Relaxed structures: I-4 Ni3P(110) on P42/mnm TiO2(100)

3 cells of Ni3P(110) on 6 of TiO2(100), with [1-1-3] along [001]; the film is strained by +2.7% and −2.1% in the plane and +0.1% along its normal. The learned potential PET-MAD placed the film on the substrate, for up to three pairs of terminations. DFT then relaxed up to 6 Å on each side of the interface, with the rest of the substrate held and the rest of the film rigid, and the same atoms of each slab alone.

The interface (72 Ni, 96 O, 24 P and 48 Ti atoms), relaxed in r2SCAN+rVV10:
240
Lattice="8.8722 0 0 0 9.175 0 0 0 44.8" pbc="T T F"
O 2.956 1.715 7.051
O 5.913 1.715 7.051
O 8.87 1.715 7.051
O 2.956 6.302 7.051
O 5.913 6.302 7.051
O 8.87 6.302 7.051
Ti 1.475 2.211 8.025
Ti 4.433 2.211 8.025
Ti 7.39 2.211 8.025
Ti 1.475 6.798 8.025
Ti 4.433 6.798 8.025
Ti 7.39 6.798 8.025
O 0.003 3.413 8.807
O 2.96 3.413 8.807
O 5.918 3.413 8.807
O 0.003 8 8.807
O 2.96 8 8.807
O 5.918 8 8.807
O 1.48 1.005 9.394
O 4.437 1.005 9.394
O 7.394 1.005 9.394
O 1.48 5.592 9.394
O 4.437 5.592 9.394
O 7.394 5.592 9.394
Ti 2.948 4.555 10.267
Ti 5.905 4.555 10.267
Ti 8.863 4.555 10.267
Ti 2.948 9.142 10.267
Ti 5.905 9.142 10.267
Ti 8.863 9.142 10.267
O 1.478 3.74 11.162
O 4.436 3.74 11.162
O 7.393 3.74 11.162
O 1.478 8.327 11.162
O 4.436 8.327 11.162
O 7.393 8.327 11.162
O 0.001 1.45 11.676
O 2.958 1.45 11.676
O 5.915 1.45 11.676
O 0.001 6.037 11.676
O 2.958 6.037 11.676
O 5.915 6.037 11.676
Ti 1.479 2.294 12.581
Ti 4.436 2.294 12.581
Ti 7.394 2.294 12.581
Ti 1.479 6.881 12.581
Ti 4.436 6.881 12.581
Ti 7.394 6.881 12.581
O 0 3.192 13.479
O 2.957 3.192 13.479
O 5.915 3.192 13.479
O 0 7.779 13.479
O 2.957 7.779 13.479
O 5.915 7.779 13.479
O 1.479 0.898 13.976
O 4.436 0.898 13.976
O 7.394 0.898 13.976
O 1.479 5.485 13.976
O 4.436 5.485 13.976
O 7.394 5.485 13.976
Ti 0 0 14.874
Ti 2.957 0 14.874
Ti 5.915 0 14.874
Ti 0 4.588 14.874
Ti 2.957 4.588 14.874
Ti 5.915 4.588 14.874
O 1.479 3.689 15.772
O 4.436 3.689 15.772
O 7.394 3.689 15.772
O 1.479 8.277 15.772
O 4.436 8.277 15.772
O 7.394 8.277 15.772
O 0 1.396 16.27
O 2.957 1.396 16.27
O 5.915 1.396 16.27
O 0 5.983 16.27
O 2.957 5.983 16.27
O 5.915 5.983 16.27
Ti 1.479 2.294 17.168
Ti 4.436 2.294 17.168
Ti 7.394 2.294 17.168
Ti 1.479 6.881 17.168
Ti 4.436 6.881 17.168
Ti 7.394 6.881 17.168
O 0 3.192 18.066
O 2.957 3.192 18.066
O 5.915 3.192 18.066
O 0 7.779 18.066
O 2.957 7.779 18.066
O 5.915 7.779 18.066
O 1.479 0.898 18.564
O 4.436 0.898 18.564
O 7.394 0.898 18.564
O 1.479 5.485 18.564
O 4.436 5.485 18.564
O 7.394 5.485 18.564
Ti 0 0 19.462
Ti 2.957 0 19.462
Ti 5.915 0 19.462
Ti 0 4.588 19.462
Ti 2.957 4.588 19.462
Ti 5.915 4.588 19.462
O 1.479 3.71 20.397
O 4.436 3.71 20.394
O 7.395 3.712 20.391
O 1.48 8.308 20.358
O 4.436 8.305 20.358
O 7.393 8.311 20.356
O 0.005 1.41 20.935
O 2.956 1.409 20.939
O 5.912 1.41 20.931
O 0.005 6.019 20.867
O 2.958 6.009 20.878
O 5.91 6.012 20.873
Ti 1.478 6.89 21.732
Ti 4.434 6.881 21.718
Ti 7.4 6.886 21.715
Ti 1.475 2.278 21.799
Ti 4.438 2.278 21.784
Ti 7.397 2.275 21.797
O 2.963 7.908 22.602
O 5.914 7.906 22.605
O 8.871 7.904 22.614
O 2.955 3.301 22.704
O 5.925 3.298 22.7
O 8.864 3.298 22.714
O 1.477 5.712 23.22
O 4.43 5.72 23.238
O 7.391 5.713 23.189
O 1.476 1.075 23.325
O 4.442 1.083 23.309
O 7.397 1.071 23.302
Ti 2.956 4.588 23.984
Ti 5.911 4.607 23.968
Ti 8.859 4.613 23.985
Ti 0.017 9.076 24.019
Ti 2.96 9.073 24.003
Ti 5.909 9.091 23.976
O 4.458 4.048 25.024
O 1.456 4.098 25.035
O 1.5 8.345 24.968
O 4.435 8.396 24.968
O 7.393 8.412 24.971
O 7.375 4.208 25.097
Ni 1.951 7.421 26.68
Ni 7.035 7.88 26.819
Ni 4.917 4.282 26.901
Ni 1.102 4.763 26.874
Ni 7.374 5.03 26.951
Ni 4.423 8.242 26.993
Ni 7.952 1.166 27.111
Ni 3.93 1.772 27.057
P 8.87 6.704 27.219
P 5.879 0.732 27.329
Ni 1.447 2.02 27.295
P 2.941 3.705 27.483
P 5.511 6.312 27.534
P 2.523 0.144 27.646
P 8.463 3.181 27.682
Ni 3.329 5.885 27.962
Ni 6.31 2.745 28.077
Ni 0.423 8.73 28.128
Ni 7.392 6.694 28.894
Ni 4.44 0.554 29.034
Ni 1.447 3.715 29.082
Ni 0.985 6.141 29.078
Ni 6.902 9.134 29.137
Ni 3.961 3.033 29.259
Ni 5.52 4.864 29.316
Ni 2.593 7.896 29.391
Ni 8.525 1.757 29.486
Ni 7.891 4.232 29.535
Ni 4.955 7.286 29.47
Ni 2.024 1.154 29.606
Ni 6.016 2.254 30.43
Ni 3.051 5.334 30.364
Ni 0.086 8.37 30.45
P 8.448 6.199 30.737
P 5.523 0.081 30.797
P 2.523 3.146 30.835
P 4.965 5.857 31.242
P 7.918 2.809 31.309
P 2.021 8.901 31.303
Ni 3.757 1.332 31.404
Ni 0.753 4.413 31.399
Ni 6.678 7.425 31.352
Ni 7.466 0.645 31.735
Ni 4.5 3.734 31.728
Ni 6.864 4.776 31.721
Ni 1.55 6.765 31.701
Ni 3.942 7.812 31.714
Ni 0.95 1.701 31.759
Ni 5.365 0.163 33.039
Ni 2.407 3.222 33.039
Ni 8.322 6.28 33.039
Ni 6.418 2.612 33.078
Ni 3.46 5.67 33.078
Ni 0.503 8.729 33.078
Ni 2.815 0.333 33.404
Ni 8.73 3.392 33.404
Ni 5.772 6.45 33.404
P 4.325 2.108 33.476
P 1.368 5.167 33.476
P 7.282 8.225 33.476
P 1.034 1.548 33.985
P 6.949 4.607 33.985
P 3.991 7.665 33.985
Ni 7.745 1.018 34.315
Ni 4.787 4.077 34.315
Ni 1.83 7.135 34.315
Ni 2.95 2.094 35.231
Ni 8.865 5.152 35.231
Ni 5.907 8.211 35.231
Ni 5.332 1.486 35.366
Ni 2.374 4.544 35.366
Ni 8.289 7.603 35.366
Ni 1.075 0.185 35.643
Ni 6.989 3.243 35.643
Ni 4.032 6.301 35.643
Ni 0.492 2.645 35.7
Ni 6.407 5.703 35.7
Ni 3.45 8.762 35.7
Ni 7.49 0.847 36.689
Ni 4.533 3.905 36.689
Ni 1.575 6.963 36.689
P 4.051 1.809 37.214
P 1.094 4.868 37.214
P 7.009 7.926 37.214
Ni 2.159 2.927 37.507
Ni 8.074 5.985 37.507
Ni 5.116 9.044 37.507
P 0.557 1.394 37.593
P 6.472 4.452 37.593
P 3.515 7.511 37.593
Ni 6.063 2.334 37.748
Ni 3.105 5.393 37.748
Ni 0.148 8.451 37.748
Ni 2.518 0.357 37.762
Ni 8.433 3.416 37.762
Ni 5.475 6.474 37.762

The strained slab of I-4 Ni3P(110) alone (72 Ni and 24 P atoms), relaxed in r2SCAN+rVV10:
96
Lattice="8.8722 0 0 0 9.175 0 0 0 24" pbc="T T F"
Ni 7.788 1.027 6.636
Ni 3.766 1.589 6.621
Ni 4.83 4.085 6.635
Ni 0.808 4.648 6.621
Ni 1.873 7.144 6.636
Ni 6.723 7.706 6.621
P 5.721 0.53 6.764
P 2.763 3.588 6.764
P 8.678 6.647 6.765
Ni 1.264 1.988 6.891
Ni 7.178 5.046 6.891
Ni 4.221 8.105 6.891
P 2.301 0.035 7.139
P 8.216 3.094 7.139
P 5.258 6.152 7.139
Ni 6.165 2.521 7.664
Ni 3.207 5.578 7.664
Ni 0.25 8.637 7.664
Ni 4.427 0.596 8.684
Ni 3.875 3.032 8.715
Ni 1.469 3.654 8.684
Ni 0.918 6.09 8.716
Ni 7.385 6.713 8.684
Ni 6.833 9.149 8.715
Ni 8.49 1.738 9.003
Ni 5.532 4.796 9.002
Ni 2.575 7.854 9.003
Ni 2.01 1.114 9.124
Ni 7.925 4.173 9.124
Ni 4.968 7.231 9.123
Ni 6.004 2.285 10.038
Ni 3.047 5.343 10.039
Ni 0.09 8.401 10.039
P 5.518 0.109 10.41
P 2.561 3.167 10.41
P 8.476 6.225 10.41
P 7.937 2.802 10.882
P 4.979 5.86 10.882
P 2.022 8.918 10.882
Ni 3.717 1.35 10.996
Ni 0.76 4.409 10.996
Ni 6.674 7.467 10.996
Ni 7.468 0.67 11.33
Ni 0.972 1.718 11.324
Ni 4.51 3.728 11.33
Ni 6.886 4.777 11.324
Ni 1.553 6.786 11.33
Ni 3.929 7.835 11.324
Ni 5.367 0.176 12.642
Ni 2.41 3.234 12.642
Ni 8.325 6.293 12.642
Ni 6.42 2.625 12.681
Ni 3.463 5.683 12.681
Ni 0.505 8.741 12.681
Ni 2.817 0.346 13.007
Ni 8.732 3.404 13.007
Ni 5.775 6.463 13.007
P 4.327 2.121 13.079
P 1.37 5.179 13.079
P 7.285 8.238 13.079
P 1.036 1.561 13.588
P 6.951 4.619 13.588
P 3.994 7.678 13.588
Ni 7.747 1.031 13.918
Ni 4.79 4.089 13.918
Ni 1.832 7.148 13.918
Ni 2.952 2.107 14.834
Ni 8.867 5.165 14.834
Ni 5.91 8.223 14.834
Ni 5.334 1.499 14.969
Ni 2.376 4.557 14.969
Ni 8.291 7.615 14.969
Ni 1.077 0.197 15.246
Ni 6.992 3.256 15.246
Ni 4.034 6.314 15.246
Ni 0.494 2.658 15.303
Ni 6.409 5.716 15.303
Ni 3.452 8.774 15.303
Ni 7.493 0.86 16.292
Ni 4.535 3.918 16.292
Ni 1.578 6.976 16.292
P 4.054 1.822 16.817
P 1.096 4.88 16.817
P 7.011 7.939 16.817
Ni 2.161 2.94 17.11
Ni 8.076 5.998 17.11
Ni 5.119 9.056 17.11
P 0.56 1.407 17.196
P 6.474 4.465 17.196
P 3.517 7.524 17.196
Ni 2.52 0.37 17.365
Ni 6.065 2.347 17.351
Ni 8.435 3.429 17.365
Ni 3.108 5.405 17.351
Ni 5.477 6.487 17.365
Ni 0.15 8.464 17.351
